Relaxed point defects in KSn2Ge3 (Amm2)

Each is one defect in a periodic cell, named by the atoms that it adds and removes. Nearby atoms may have rearranged, and its site needn't be the most stable one. Unless it was free, the lattice is the bulk crystal's, which may come from another functional.

One K vacancy (Ge24K7Sn16), relaxed in r2SCAN:
47
Lattice="0 11.5598 0 11.5979 0 0 0 -5.7799 -10.2046" pbc="T T T"
Ge 0 -3.567 -8.926
Ge 0 3.567 -8.926
Ge 2.099 -2.267 -8.167
Ge 9.499 -2.267 -8.167
Ge 2.099 2.267 -8.167
Ge 9.499 2.267 -8.167
Ge 5.799 -4.493 -7.979
Ge 5.799 4.493 -7.979
Ge 0 5.78 -7.589
Sn 1.444 0 -6.834
K 5.799 0 -6.802
Sn 10.154 0 -6.834
Sn 3.679 -3.637 -6.469
Sn 7.918 -3.637 -6.469
Sn 3.679 3.637 -6.469
Sn 7.918 3.637 -6.469
Ge 2.097 5.78 -6.07
Ge 9.501 5.78 -6.07
K 0 -2.89 -5.13
K 0 2.89 -5.13
Ge 2.097 0 -4.189
Ge 9.501 0 -4.189
Sn 3.679 -2.143 -3.791
Sn 7.919 -2.143 -3.791
Sn 3.679 2.143 -3.791
Sn 7.919 2.143 -3.791
K 5.799 5.78 -3.453
Sn 1.444 5.78 -3.425
Sn 10.154 5.78 -3.425
Ge 0 0 -2.671
Ge 5.799 -1.287 -2.281
Ge 5.799 1.287 -2.281
Ge 2.099 3.513 -2.092
Ge 9.499 3.513 -2.092
Ge 2.099 8.047 -2.092
Ge 9.499 8.047 -2.092
Ge 0 2.213 -1.333
Ge 0 9.347 -1.333
K 2.949 0 -0.027
K 8.648 0 -0.027
Ge 5.799 2.563 -0.028
Sn 3.658 4.267 -0.027
Sn 7.94 4.267 -0.027
K 0 5.78 -0.027
Sn 3.658 7.293 -0.027
Sn 7.94 7.293 -0.027
Ge 5.799 8.997 -0.028
